Relaxed structures from a DFT study of La on Cu's site at the coherent twin boundary on (111) in Cu (Fm-3m)

They can include metastable forms and reference structures, such as a clean host or a free molecule. Learned potentials proposed many of the starting structures, and made any amorphous part.

A guest at one site (Cu191La), relaxed in r2SCAN:
192
Lattice="7.5852 -4.3793 0 0 8.7586 0 0 0 33.0426" pbc="T T T"
Cu 5.057 -2.92 2.018
Cu 7.582 -2.914 1.997
Cu 3.79 -0.735 1.997
Cu 6.3 -0.718 1.993
Cu 2.528 1.46 1.98
Cu 5.06 1.465 1.997
Cu 1.258 3.649 1.997
Cu 3.798 3.649 1.997
Cu 6.342 3.662 1.993
Cu 0 5.839 2.018
Cu 2.528 5.815 1.993
Cu 1.267 8.024 1.997
Cu 7.535 -1.431 4.012
Cu 1.26 0.727 4.025
Cu 3.797 0.727 4.025
Cu 2.528 2.924 4.025
Cu 5.107 2.949 4.012
Cu 2.528 7.241 4.012
Cu 6.335 -3.637 4.084
Cu 5.039 -1.453 4.084
Cu 6.307 0.742 4.084
Cu 1.261 5.091 4.084
Cu 3.796 5.091 4.084
Cu 0.018 7.305 4.084
Cu 2.528 -0.1 5.98
Cu 1.177 2.24 5.98
Cu 3.879 2.24 5.98
Cu 6.291 -2.164 6.143
Cu 7.548 0.013 6.143
Cu 6.351 2.215 6.143
Cu 5.094 4.392 6.143
Cu 1.272 6.53 6.143
Cu 3.785 6.53 6.143
Cu 0.041 0.024 6.175
Cu 5.016 0.024 6.175
Cu 2.528 4.332 6.175
Cu 5.057 -2.92 8.255
Cu 7.426 -2.872 8.255
Cu 3.831 -0.891 8.255
Cu 6.28 -0.706 8.255
La 2.528 1.46 8.255
Cu 5.216 1.507 8.255
Cu 6.362 3.673 8.255
Cu 1.144 3.763 8.255
Cu 3.913 3.763 8.255
Cu 0 5.839 8.255
Cu 2.528 5.791 8.255
Cu 1.226 7.867 8.255
Cu 0.041 0.024 10.336
Cu 5.016 0.024 10.336
Cu 2.528 4.332 10.336
Cu 6.291 -2.164 10.368
Cu 7.548 0.013 10.368
Cu 6.351 2.215 10.368
Cu 5.094 4.392 10.368
Cu 1.272 6.53 10.368
Cu 3.785 6.53 10.368
Cu 2.528 -0.1 10.531
Cu 1.177 2.24 10.531
Cu 3.879 2.24 10.531
Cu 6.335 -3.637 12.427
Cu 5.039 -1.453 12.427
Cu 6.307 0.742 12.427
Cu 1.261 5.091 12.427
Cu 3.796 5.091 12.427
Cu 0.018 7.305 12.427
Cu 7.535 -1.431 12.498
Cu 1.26 0.727 12.485
Cu 3.797 0.727 12.485
Cu 2.528 2.924 12.485
Cu 5.107 2.949 12.498
Cu 2.528 7.241 12.498
Cu 5.057 -2.92 14.492
Cu 7.582 -2.914 14.513
Cu 3.79 -0.735 14.513
Cu 6.3 -0.718 14.517
Cu 2.528 1.46 14.53
Cu 5.06 1.465 14.513
Cu 1.258 3.649 14.513
Cu 3.798 3.649 14.513
Cu 6.342 3.662 14.517
Cu 0 5.839 14.492
Cu 2.528 5.815 14.517
Cu 1.267 8.024 14.513
Cu 6.319 -2.188 16.559
Cu 0.006 0.004 16.568
Cu 2.528 -0.003 16.57
Cu 5.05 0.004 16.568
Cu 7.582 0.001 16.559
Cu 1.262 2.191 16.57
Cu 3.795 2.191 16.57
Cu 6.323 2.191 16.559
Cu 2.528 4.372 16.568
Cu 5.059 4.38 16.559
Cu 1.265 6.566 16.559
Cu 3.792 6.566 16.559
Cu 6.321 -3.649 18.613
Cu 5.056 -1.46 18.613
Cu 7.584 -1.459 18.618
Cu 1.265 0.731 18.621
Cu 3.791 0.731 18.621
Cu 6.321 0.73 18.613
Cu 2.528 2.918 18.621
Cu 5.058 2.92 18.618
Cu 1.264 5.109 18.613
Cu 3.793 5.109 18.613
Cu 0 7.299 18.613
Cu 2.528 7.297 18.618
Cu 5.057 -2.92 20.665
Cu 1.264 -0.73 20.668
Cu 3.793 -0.73 20.668
Cu 6.32 -0.729 20.668
Cu -0.001 1.459 20.668
Cu 2.528 1.46 20.673
Cu 5.057 1.459 20.668
Cu 1.264 3.65 20.668
Cu 3.793 3.65 20.668
Cu 6.322 3.65 20.668
Cu 0 5.839 20.665
Cu 2.528 5.838 20.668
Cu 3.793 -2.19 22.719
Cu 6.32 -2.19 22.719
Cu 0 0 22.721
Cu 2.528 -0.002 22.72
Cu 5.057 0 22.721
Cu 1.263 2.19 22.72
Cu 3.794 2.19 22.72
Cu 6.322 2.19 22.719
Cu 0 4.38 22.719
Cu 2.528 4.379 22.721
Cu 5.057 4.38 22.719
Cu 1.264 6.568 22.719
Cu 6.321 -3.649 24.776
Cu 5.057 -1.46 24.776
Cu 7.584 -1.459 24.776
Cu 1.265 0.73 24.776
Cu 3.792 0.73 24.776
Cu 6.321 0.73 24.776
Cu 2.528 2.919 24.776
Cu 5.058 2.92 24.776
Cu 1.264 5.109 24.776
Cu 3.793 5.109 24.776
Cu 0 7.299 24.776
Cu 2.528 7.297 24.776
Cu 3.793 -2.19 26.834
Cu 6.32 -2.19 26.834
Cu 0 0 26.832
Cu 2.528 -0.002 26.833
Cu 5.057 0 26.832
Cu 1.263 2.19 26.833
Cu 3.794 2.19 26.833
Cu 6.322 2.19 26.834
Cu 0 4.38 26.834
Cu 2.528 4.379 26.832
Cu 5.057 4.38 26.834
Cu 1.264 6.568 26.834
Cu 5.057 -2.92 28.887
Cu 1.264 -0.73 28.884
Cu 3.793 -0.73 28.884
Cu 6.32 -0.729 28.884
Cu -0.001 1.459 28.884
Cu 2.528 1.46 28.879
Cu 5.057 1.459 28.884
Cu 1.264 3.65 28.884
Cu 3.793 3.65 28.884
Cu 6.322 3.65 28.884
Cu 0 5.839 28.887
Cu 2.528 5.838 28.884
Cu 6.321 -3.649 30.939
Cu 5.056 -1.46 30.939
Cu 7.584 -1.459 30.935
Cu 1.265 0.731 30.932
Cu 3.791 0.731 30.932
Cu 6.321 0.73 30.939
Cu 2.528 2.918 30.932
Cu 5.058 2.92 30.935
Cu 1.264 5.109 30.939
Cu 3.793 5.109 30.939
Cu 0 7.299 30.939
Cu 2.528 7.297 30.935
Cu 6.319 -2.188 32.993
Cu 0.006 0.004 32.985
Cu 2.528 -0.003 32.983
Cu 5.05 0.004 32.985
Cu 7.582 0.001 32.993
Cu 1.262 2.191 32.983
Cu 3.795 2.191 32.983
Cu 6.323 2.191 32.993
Cu 2.528 4.372 32.985
Cu 5.059 4.38 32.993
Cu 1.265 6.566 32.993
Cu 3.792 6.566 32.993

A guest at one site (Cu191La), relaxed in r2SCAN:
192
Lattice="7.5852 -4.3793 0 0 8.7586 0 0 0 33.0426" pbc="T T T"
Cu 5.009 -2.892 1.953
Cu 1.268 -0.732 1.967
Cu 3.781 -0.719 2.016
Cu 6.317 -0.745 2.016
Cu 0 1.464 1.967
Cu 2.576 1.487 1.953
Cu 5.072 1.464 2.016
Cu 1.268 3.634 2.016
Cu 6.317 3.647 1.967
Cu 3.804 3.66 2.016
Cu 0 5.784 1.953
Cu 2.513 5.844 2.016
Cu 6.238 -3.601 3.928
Cu 1.348 0.778 3.928
Cu 0 7.203 3.928
Cu 2.501 -1.444 4.1
Cu 5.028 -1.447 4.08
Cu 3.818 0.749 4.08
Cu 6.325 0.698 4.08
Cu 0 2.888 4.1
Cu 2.557 2.932 4.08
Cu 5.084 2.935 4.1
Cu 1.261 5.078 4.08
Cu 3.767 5.128 4.08
Cu 3.788 -2.187 6.188
Cu 6.237 -2.057 6.186
La 0 0 6.206
Cu 2.685 0.006 6.186
Cu 5.057 0 6.182
Cu 6.247 2.051 6.186
Cu 3.797 2.192 6.188
Cu 1.348 2.323 6.186
Cu 0 4.374 6.188
Cu 2.528 4.379 6.182
Cu 4.9 4.385 6.186
Cu 1.338 6.43 6.186
Cu 5.08 -2.933 8.29
Cu 3.819 -0.741 8.295
Cu 6.317 -0.701 8.295
Cu 2.505 1.446 8.29
Cu 5.034 1.442 8.295
Cu 3.766 3.639 8.295
Cu 1.268 3.678 8.295
Cu 2.551 5.821 8.295
Cu 0 5.866 8.29
Cu 1.362 -0.786 8.45
Cu 0 1.573 8.45
Cu 6.223 3.593 8.45
Cu 3.777 -2.18 10.369
Cu 6.29 -2.178 10.414
Cu 0 0 10.395
Cu 2.554 0.021 10.414
Cu 5.057 0 10.372
Cu 1.295 2.201 10.414
Cu 3.809 2.199 10.369
Cu 6.327 2.157 10.414
Cu 0 4.361 10.369
Cu 2.528 4.379 10.372
Cu 5.031 4.401 10.414
Cu 1.258 6.536 10.414
Cu 2.522 -1.456 12.444
Cu 5.045 -1.456 12.445
Cu 3.801 0.738 12.445
Cu 6.324 0.718 12.445
Cu 0 2.912 12.444
Cu 2.54 2.923 12.445
Cu 5.063 2.923 12.444
Cu 1.261 5.097 12.445
Cu 3.784 5.118 12.445
Cu 6.321 -3.649 12.45
Cu 1.265 0.73 12.45
Cu 0 7.298 12.45
Cu 5.056 -2.919 14.498
Cu 1.264 -0.73 14.502
Cu 3.789 -0.728 14.497
Cu 6.321 -0.734 14.497
Cu 0 1.459 14.502
Cu 2.529 1.46 14.498
Cu 5.06 1.462 14.497
Cu 1.264 3.646 14.497
Cu 6.322 3.65 14.502
Cu 3.796 3.651 14.497
Cu 0 5.838 14.498
Cu 2.525 5.841 14.497
Cu 5.057 0 16.547
Cu 2.528 4.379 16.547
Cu 3.792 -2.189 16.551
Cu 6.321 -2.19 16.552
Cu 0 0 16.553
Cu 2.528 0 16.552
Cu 1.264 2.189 16.552
Cu 3.793 2.19 16.551
Cu 6.321 2.19 16.552
Cu 0 4.379 16.551
Cu 5.057 4.38 16.552
Cu 1.264 6.569 16.552
Cu 6.321 -3.649 18.604
Cu 2.528 -1.46 18.604
Cu 5.057 -1.459 18.603
Cu 1.264 0.73 18.604
Cu 3.793 0.729 18.603
Cu 6.32 0.73 18.603
Cu 0 2.919 18.604
Cu 2.528 2.92 18.603
Cu 5.057 2.92 18.604
Cu 1.265 5.109 18.603
Cu 3.792 5.108 18.603
Cu 0 7.299 18.604
Cu 5.057 -2.919 20.654
Cu 1.264 -0.73 20.656
Cu 3.793 -0.73 20.656
Cu 6.321 -0.729 20.656
Cu 0 1.46 20.656
Cu 2.529 1.46 20.654
Cu 5.056 1.459 20.656
Cu 3.792 3.649 20.656
Cu 6.321 3.649 20.656
Cu 1.264 3.65 20.656
Cu 0 5.839 20.654
Cu 2.529 5.839 20.656
Cu 3.793 -2.19 22.708
Cu 6.32 -2.189 22.707
Cu 0 0 22.707
Cu 2.529 0 22.707
Cu 5.057 0 22.708
Cu 1.265 2.19 22.707
Cu 3.792 2.189 22.708
Cu 6.321 2.189 22.707
Cu 0 4.38 22.708
Cu 2.528 4.379 22.708
Cu 5.056 4.38 22.707
Cu 1.264 6.568 22.707
Cu 6.32 -3.649 24.764
Cu 2.529 -1.46 24.763
Cu 5.056 -1.459 24.765
Cu 1.265 0.731 24.764
Cu 3.794 0.73 24.765
Cu 6.32 0.729 24.765
Cu 0 2.92 24.763
Cu 2.529 2.92 24.765
Cu 5.057 2.919 24.763
Cu 1.265 5.108 24.765
Cu 3.792 5.109 24.765
Cu 0 7.297 24.764
Cu 3.792 -2.189 26.822
Cu 6.321 -2.189 26.821
Cu 0 0 26.816
Cu 2.529 0 26.821
Cu 5.057 0 26.825
Cu 1.264 2.19 26.821
Cu 3.793 2.19 26.822
Cu 6.32 2.189 26.821
Cu 0 4.378 26.822
Cu 2.528 4.379 26.825
Cu 5.056 4.379 26.821
Cu 1.265 6.569 26.821
Cu 5.056 -2.919 28.872
Cu 1.263 -0.729 28.868
Cu 3.792 -0.73 28.876
Cu 6.321 -0.73 28.876
Cu 0 1.458 28.868
Cu 2.53 1.46 28.872
Cu 5.057 1.46 28.876
Cu 1.264 3.649 28.876
Cu 3.793 3.65 28.876
Cu 6.323 3.65 28.868
Cu 0 5.838 28.872
Cu 2.528 5.839 28.876
Cu 6.319 -3.648 30.921
Cu 2.522 -1.456 30.922
Cu 5.055 -1.459 30.93
Cu 1.266 0.731 30.921
Cu 3.794 0.732 30.93
Cu 6.322 0.728 30.93
Cu 0 2.912 30.922
Cu 2.531 2.92 30.93
Cu 5.063 2.923 30.922
Cu 1.264 5.107 30.93
Cu 3.791 5.111 30.93
Cu 0 7.297 30.921
Cu 3.772 -2.178 32.973
Cu 6.315 -2.19 32.978
Cu 0 0 32.963
Cu 2.531 0.005 32.978
Cu 5.057 0 32.993
Cu 1.27 2.189 32.978
Cu 3.813 2.201 32.973
Cu 6.324 2.185 32.978
Cu 0 4.356 32.973
Cu 2.528 4.379 32.993
Cu 5.055 4.384 32.978
Cu 1.261 6.564 32.978

A guest at one site (Cu191La), relaxed in r2SCAN:
192
Lattice="7.5852 -4.3793 0 0 8.7586 0 0 0 33.0426" pbc="T T T"
Cu 7.499 -2.87 1.857
Cu 2.614 1.509 1.857
Cu 1.264 7.93 1.857
Cu 5.031 -2.901 2.015
Cu 3.765 -0.714 2.034
Cu 6.293 -0.717 2.015
Cu 5.082 1.478 2.015
Cu 1.264 3.618 2.034
Cu 3.821 3.662 2.015
Cu 6.348 3.665 2.034
Cu 0.003 5.808 2.015
Cu 2.525 5.808 2.015
Cu 5.056 -1.46 4.123
Cu 7.506 -1.323 4.123
La 1.264 0.73 4.123
Cu 3.95 0.73 4.123
Cu 6.321 0.73 4.123
Cu 7.506 2.783 4.123
Cu 5.057 2.92 4.123
Cu 2.607 3.056 4.123
Cu 1.264 5.109 4.123
Cu 3.793 5.109 4.123
Cu 6.163 5.109 4.123
Cu 2.607 7.162 4.123
Cu 3.821 -2.203 6.23
Cu 6.347 -2.205 6.211
Cu 5.083 -0.018 6.23
Cu 3.766 2.174 6.211
Cu 6.293 2.176 6.23
Cu 0.002 4.411 6.23
Cu 2.526 4.411 6.23
Cu 5.031 4.362 6.23
Cu 1.264 6.599 6.211
Cu 2.616 -0.051 6.385
Cu 1.264 2.291 6.385
Cu 7.497 4.328 6.385
Cu 7.582 -2.917 8.345
Cu 6.335 -0.732 8.3
Cu 5.048 1.448 8.3
Cu 2.532 1.462 8.345
Cu 7.58 1.473 8.3
Cu 3.778 3.647 8.3
Cu 5.066 5.828 8.3
Cu 2.534 5.853 8.3
Cu 1.264 8.025 8.345
Cu 3.841 -0.758 8.364
Cu 6.272 3.621 8.364
Cu 1.264 3.705 8.364
Cu 6.315 -2.186 10.375
Cu 2.532 -0.002 10.389
Cu 5.064 0.006 10.387
Cu 7.576 0.003 10.387
Cu 1.264 2.194 10.389
Cu 3.798 2.193 10.375
Cu 6.323 2.18 10.387
Cu 2.537 4.382 10.387
Cu 5.05 4.386 10.387
Cu 7.581 4.377 10.389
Cu 1.264 6.563 10.375
Cu 3.791 6.56 10.387
Cu 6.321 -3.647 12.436
Cu 5.054 -1.458 12.43
Cu 7.583 -1.461 12.436
Cu 1.264 0.73 12.437
Cu 3.792 0.733 12.436
Cu 6.321 0.73 12.443
Cu 2.531 2.918 12.436
Cu 5.06 2.921 12.43
Cu 1.264 5.106 12.43
Cu 3.793 5.109 12.443
Cu 0.002 7.298 12.436
Cu 2.526 7.298 12.436
Cu 5.057 -2.918 14.488
Cu 1.264 -0.729 14.49
Cu 3.792 -0.729 14.487
Cu 6.32 -0.731 14.488
Cu 0 1.46 14.49
Cu 2.528 1.46 14.49
Cu 5.056 1.462 14.488
Cu 1.264 3.649 14.487
Cu 3.794 3.648 14.488
Cu 6.322 3.65 14.487
Cu 0.002 5.838 14.488
Cu 2.527 5.838 14.488
Cu 6.322 -2.19 16.541
Cu -0.001 0 16.541
Cu 2.529 0 16.541
Cu 5.057 0.001 16.539
Cu 7.584 -0.001 16.539
Cu 1.264 2.19 16.541
Cu 3.792 2.189 16.541
Cu 6.322 2.189 16.539
Cu 2.529 4.379 16.539
Cu 5.057 4.38 16.539
Cu 1.264 6.57 16.541
Cu 3.792 6.569 16.539
Cu 6.321 -3.649 18.593
Cu 2.528 -1.46 18.593
Cu 5.057 -1.46 18.59
Cu 1.264 0.73 18.592
Cu 3.793 0.73 18.593
Cu 6.321 0.73 18.594
Cu 0 2.92 18.593
Cu 2.529 2.92 18.593
Cu 5.057 2.92 18.59
Cu 1.264 5.109 18.59
Cu 3.793 5.109 18.594
Cu 0 7.298 18.593
Cu 5.057 -2.919 20.644
Cu 1.264 -0.73 20.644
Cu 3.794 -0.731 20.644
Cu 6.32 -0.73 20.644
Cu 0 1.46 20.644
Cu 2.528 1.46 20.644
Cu 5.057 1.461 20.644
Cu 3.793 3.649 20.644
Cu 6.32 3.649 20.644
Cu 1.264 3.651 20.644
Cu 0.001 5.839 20.644
Cu 2.528 5.839 20.644
Cu 3.793 -2.19 22.696
Cu 6.321 -2.19 22.697
Cu 2.53 -0.001 22.694
Cu 5.057 0 22.696
Cu 1.264 2.191 22.694
Cu 3.792 2.189 22.697
Cu 6.321 2.189 22.696
Cu 0 4.38 22.696
Cu 2.529 4.38 22.696
Cu 5.056 4.379 22.696
Cu 7.584 4.378 22.694
Cu 1.264 6.57 22.697
Cu 1.264 0.73 24.746
Cu 2.529 -1.46 24.752
Cu 5.056 -1.459 24.752
Cu 3.793 0.729 24.752
Cu 6.321 0.73 24.755
Cu 0 2.92 24.752
Cu 2.528 2.92 24.752
Cu 5.057 2.92 24.752
Cu 7.584 2.919 24.752
Cu 1.264 5.109 24.752
Cu 3.793 5.109 24.755
Cu 6.32 5.109 24.752
Cu 3.792 -2.19 26.812
Cu 6.32 -2.189 26.808
Cu 0.002 0.001 26.804
Cu 2.527 0.001 26.804
Cu 5.057 0 26.812
Cu 1.264 2.188 26.804
Cu 3.794 2.19 26.808
Cu 6.321 2.19 26.812
Cu 0 4.379 26.812
Cu 2.528 4.379 26.812
Cu 5.057 4.379 26.812
Cu 1.264 6.567 26.808
Cu 5.055 -2.918 28.864
Cu 7.583 -2.919 28.855
Cu 3.786 -0.726 28.856
Cu 6.319 -0.729 28.864
Cu 2.53 1.461 28.855
Cu 5.058 1.461 28.864
Cu 1.264 3.642 28.856
Cu 3.795 3.65 28.864
Cu 6.328 3.653 28.856
Cu 0.001 5.837 28.864
Cu 2.528 5.837 28.864
Cu 1.264 8.027 28.855
Cu 6.319 -3.644 30.912
Cu 7.579 -1.46 30.912
Cu 5.036 -1.448 30.907
Cu 1.264 0.73 30.896
Cu 3.795 0.735 30.912
Cu 6.321 0.73 30.928
Cu 2.534 2.919 30.912
Cu 5.078 2.932 30.907
Cu 1.264 5.085 30.907
Cu 3.793 5.109 30.928
Cu 0.003 7.294 30.912
Cu 2.525 7.294 30.912
Cu 6.271 -2.161 32.928
Cu 2.532 -0.002 32.942
Cu 1.264 2.194 32.942
Cu 3.842 2.218 32.928
Cu 7.581 4.377 32.942
Cu 1.264 6.511 32.928
Cu 5.045 0.011 32.994
Cu 7.581 -0.016 32.994
Cu 6.337 2.194 32.994
Cu 2.533 4.363 32.994
Cu 5.068 4.391 32.994
Cu 3.777 6.573 32.994

A guest at one site (Cu191La), relaxed in r2SCAN:
192
Lattice="7.5852 -4.3793 0 0 8.7586 0 0 0 33.0426" pbc="T T T"
Cu 5.057 -2.92 2.059
Cu 7.427 -2.92 2.059
Cu 3.871 -0.866 2.059
Cu 6.321 -0.73 2.059
La 2.528 1.46 2.06
Cu 5.214 1.46 2.059
Cu 6.321 3.649 2.059
Cu 1.185 3.786 2.059
Cu 3.871 3.786 2.059
Cu 0 5.839 2.059
Cu 2.528 5.839 2.059
Cu 1.185 7.892 2.059
Cu 2.528 -1.429 4.147
Cu 0.027 2.904 4.147
Cu 5.03 2.904 4.147
Cu 5.085 -1.473 4.166
Cu 6.346 0.712 4.166
Cu 7.557 2.906 4.166
Cu 1.267 5.14 4.166
Cu 3.79 5.14 4.166
Cu 6.295 5.091 4.166
Cu 1.178 0.68 4.324
Cu 3.879 0.68 4.324
Cu 2.528 3.019 4.324
Cu 3.797 -2.174 6.23
Cu 6.332 -2.201 6.23
Cu 6.31 2.178 6.23
Cu 0.015 4.375 6.23
Cu 5.041 4.375 6.23
Cu 1.26 6.584 6.23
Cu 2.528 -0.005 6.28
Cu 5.107 -0.029 6.295
Cu 1.26 2.192 6.28
Cu 3.797 2.192 6.28
Cu 2.528 4.437 6.295
Cu 7.535 4.35 6.295
Cu 5.057 -2.92 8.303
Cu 7.583 -2.924 8.314
Cu 3.798 -0.729 8.314
Cu 6.341 -0.741 8.322
Cu 2.528 1.46 8.329
Cu 5.059 1.455 8.314
Cu 6.301 3.638 8.322
Cu 1.267 3.654 8.314
Cu 3.789 3.654 8.314
Cu 0 5.839 8.303
Cu 2.528 5.862 8.322
Cu 1.259 8.029 8.314
Cu 3.795 -2.188 10.373
Cu 6.321 -2.193 10.373
Cu 2.528 -0.003 10.374
Cu 5.059 -0.001 10.371
Cu 1.262 2.191 10.374
Cu 3.795 2.191 10.374
Cu 6.321 2.187 10.373
Cu 0.003 4.381 10.373
Cu 2.528 4.382 10.371
Cu 5.054 4.381 10.373
Cu 7.583 4.378 10.371
Cu 1.262 6.571 10.373
Cu 5.058 -1.459 12.423
Cu 7.584 -1.459 12.425
Cu 1.264 0.73 12.424
Cu 3.793 0.73 12.424
Cu 6.321 0.729 12.423
Cu 2.528 2.92 12.424
Cu 5.058 2.92 12.425
Cu 7.584 2.92 12.423
Cu 1.265 5.11 12.423
Cu 3.792 5.11 12.423
Cu 6.321 5.108 12.423
Cu 2.528 7.298 12.425
Cu 5.057 -2.92 14.474
Cu 1.264 -0.73 14.475
Cu 3.792 -0.73 14.475
Cu 6.32 -0.73 14.477
Cu 0 1.46 14.475
Cu 2.528 1.46 14.477
Cu 5.057 1.46 14.475
Cu 1.264 3.649 14.475
Cu 3.793 3.649 14.475
Cu 6.321 3.65 14.477
Cu 0 5.839 14.474
Cu 2.528 5.838 14.477
Cu 3.793 -2.19 16.528
Cu 6.32 -2.19 16.528
Cu 0 0 16.528
Cu 2.528 -0.001 16.529
Cu 5.056 0 16.528
Cu 1.263 2.19 16.529
Cu 3.794 2.19 16.529
Cu 6.321 2.189 16.528
Cu 0 4.38 16.528
Cu 2.528 4.379 16.528
Cu 5.057 4.38 16.528
Cu 1.264 6.569 16.528
Cu 6.321 -3.65 18.579
Cu 5.057 -1.459 18.579
Cu 7.584 -1.459 18.58
Cu 1.264 0.73 18.58
Cu 3.792 0.73 18.58
Cu 6.321 0.729 18.579
Cu 2.528 2.919 18.58
Cu 5.058 2.92 18.58
Cu 1.265 5.109 18.579
Cu 3.792 5.109 18.579
Cu 0 7.299 18.579
Cu 2.528 7.297 18.58
Cu 5.057 -2.92 20.63
Cu 1.264 -0.731 20.631
Cu 3.793 -0.731 20.631
Cu 6.32 -0.729 20.634
Cu -0.001 1.46 20.631
Cu 2.528 1.46 20.632
Cu 5.057 1.46 20.631
Cu 1.264 3.65 20.631
Cu 3.793 3.65 20.631
Cu 6.322 3.65 20.634
Cu 0 5.839 20.63
Cu 2.528 5.838 20.634
Cu 3.794 -2.19 22.684
Cu 6.32 -2.191 22.684
Cu 0 0 22.684
Cu 2.528 -0.001 22.681
Cu 5.056 0 22.684
Cu 1.263 2.19 22.681
Cu 3.793 2.19 22.681
Cu 6.322 2.189 22.684
Cu 0.001 4.38 22.684
Cu 2.528 4.379 22.684
Cu 5.056 4.38 22.684
Cu 1.263 6.569 22.684
Cu 6.321 -3.649 24.743
Cu 5.057 -1.46 24.743
Cu 7.584 -1.459 24.738
Cu 1.266 0.731 24.735
Cu 3.791 0.731 24.735
Cu 6.321 0.73 24.743
Cu 2.528 2.917 24.735
Cu 5.058 2.92 24.738
Cu 1.264 5.109 24.743
Cu 3.792 5.109 24.743
Cu 0 7.299 24.743
Cu 2.528 7.297 24.738
Cu 6.319 -2.188 26.801
Cu 0.006 0.004 26.793
Cu 2.528 -0.002 26.792
Cu 5.05 0.004 26.793
Cu 7.583 0.001 26.801
Cu 1.262 2.191 26.792
Cu 3.794 2.191 26.792
Cu 6.323 2.191 26.801
Cu 2.528 4.372 26.793
Cu 5.059 4.38 26.801
Cu 1.265 6.567 26.801
Cu 3.792 6.567 26.801
Cu 7.583 -2.914 28.848
Cu 3.789 -0.735 28.848
Cu 6.3 -0.718 28.842
Cu 2.528 1.46 28.832
Cu 5.059 1.465 28.848
Cu 1.258 3.649 28.848
Cu 3.798 3.649 28.848
Cu 6.342 3.661 28.842
Cu 2.528 5.815 28.842
Cu 1.268 8.024 28.848
Cu 5.057 -2.92 28.864
Cu 0 5.839 28.864
Cu 6.333 -3.638 30.93
Cu 5.041 -1.455 30.93
Cu 7.535 -1.431 30.864
Cu 1.26 0.728 30.878
Cu 3.796 0.728 30.878
Cu 6.309 0.741 30.93
Cu 2.528 2.924 30.878
Cu 5.107 2.948 30.864
Cu 1.26 5.093 30.93
Cu 3.797 5.093 30.93
Cu 2.528 7.241 30.864
Cu 0.016 7.303 30.93
Cu 2.528 -0.099 32.835
Cu 1.178 2.239 32.835
Cu 3.879 2.239 32.835
Cu 6.295 -2.172 32.994
Cu 0.027 0.016 33.012
Cu 5.03 0.016 33.012
Cu 7.557 0.013 32.994
Cu 6.347 2.208 32.994
Cu 2.528 4.348 33.012
Cu 5.085 4.392 32.994
Cu 1.267 6.538 32.994
Cu 3.79 6.538 32.994
